Relaxed surfaces of FrRbS (R-3m)

Miller indices refer to the conventional cell with roughly a = 5.6 Å, c = 27.5 Å. A slab's termination, or an adsorbate's site, needn't be the most stable one. Unless it was free, the lattice is the bulk crystal's, which may come from another functional.

A (0001) slab (4 Fr, 4 Rb and 4 S atoms), relaxed in r2SCAN+rVV10:
12
Lattice="5.612 0 0 -2.806 4.8601 0 0 0 33.0437" pbc="T T F"
Fr 0 0 8.296
S 2.806 1.62 9.668
Rb 0 3.24 10.731
Rb 2.806 1.62 12.967
S 0 3.24 14.022
Fr 0 0 15.324
Fr 0 3.24 17.72
S 0 0 19.022
Rb 2.806 1.62 20.077
Rb 0 0 22.313
S 2.806 1.62 23.376
Fr 0 3.24 24.748

A (01-18) slab (10 Fr, 10 Rb and 10 S atoms), relaxed in r2SCAN+rVV10:
30
Lattice="5.612 0 0 0 15.9978 0 0 0 30.8904" pbc="T T F"
Fr 0 14.388 8.424
Rb 0 2.281 8.534
S 2.806 0.477 8.791
Fr 2.806 6.391 10.839
Fr 2.806 10.663 11.047
S 0 4.404 11.054
Rb 2.806 2.433 11.32
Rb 2.806 14.544 11.431
S 0 12.637 11.483
Fr 0 6.618 13.877
S 2.806 8.705 13.917
Fr 0 2.524 14.013
S 2.806 0.443 14.083
Rb 0 10.611 14.114
Rb 0 14.53 14.181
Rb 2.806 6.647 16.709
S 0 4.736 16.807
Rb 2.806 10.565 16.776
Fr 2.806 2.655 16.878
S 0 12.471 16.973
Fr 2.806 14.559 17.013
S 2.806 8.539 19.407
Rb 0 6.633 19.459
Rb 0 2.746 19.57
S 2.806 0.775 19.836
Fr 0 10.513 19.844
Fr 0 14.786 20.052
S 0 4.702 22.099
Rb 2.806 2.898 22.357
Fr 2.806 6.789 22.466

A (01-12) slab (6 Fr, 6 Rb and 6 S atoms), relaxed in r2SCAN+rVV10:
18
Lattice="5.612 0 0 0 9.9225 0 0 0 28.2068" pbc="T T F"
Fr 0 3.319 8.198
Rb 2.806 8.331 8.48
S 2.806 1.575 9.47
S 0 6.795 9.532
Rb 0 0.023 10.654
Fr 2.806 5.028 10.675
Fr 2.806 1.71 12.959
Rb 0 6.744 12.955
S 0 9.855 14.041
S 2.806 5.229 14.166
Fr 0 3.452 15.248
Rb 2.806 8.34 15.252
Fr 0 0.134 17.532
Rb 2.806 5.139 17.553
S 0 3.586 18.737
S 2.806 8.289 18.675
Rb 0 6.753 19.727
Fr 2.806 1.843 20.009

A (01-18) slab (10 Fr, 10 Rb and 10 S atoms), relaxed in r2SCAN+rVV10:
30
Lattice="5.612 0 0 0 15.9978 0 0 0 28.3675" pbc="T T F"
Fr 2.806 2.465 8.357
Fr 2.806 14.336 8.363
Rb 2.806 10.495 8.548
Rb 2.806 6.233 8.575
S 0 12.31 8.654
S 0 4.468 8.755
S 2.806 8.338 11.105
Rb 0 2.443 11.342
Rb 0 6.436 11.298
S 2.806 0.543 11.355
Fr 0 14.473 11.431
Fr 0 10.387 11.456
S 0 4.399 13.99
Rb 2.806 2.449 14.1
Fr 2.806 6.468 14.084
Fr 2.806 10.523 14.284
Rb 2.806 14.542 14.268
S 0 12.592 14.377
Fr 0 2.518 16.937
Fr 0 6.604 16.911
S 2.806 0.45 17.013
Rb 0 14.548 17.026
Rb 0 10.555 17.069
S 2.806 8.654 17.262
S 0 12.523 19.613
S 0 4.681 19.713
Rb 2.806 6.496 19.82
Rb 2.806 10.758 19.793
Fr 2.806 2.655 20.004
Fr 2.806 14.526 20.011

A (0001) slab (6 Fr, 6 Rb and 6 S atoms), relaxed in r2SCAN+rVV10 with the first 6 atoms held:
18
Lattice="5.612 0 0 -2.806 4.8601 0 0 0 42.4224" pbc="T T F"
Fr 0 3.24 17.729
S 0 0 19.034
Rb 2.806 1.62 20.094
Rb 0 0 22.329
S 2.806 1.62 23.389
Fr 0 3.24 24.694
Fr 0 0 8.296
S 2.806 1.62 9.668
Rb 0 3.24 10.731
Rb 2.806 1.62 12.967
S 0 3.24 14.022
Fr 0 0 15.324
Fr 2.806 1.62 27.098
S 0 3.24 28.401
Rb 0 0 29.456
Rb 0 3.24 31.691
S 0 0 32.755
Fr 2.806 1.62 34.127
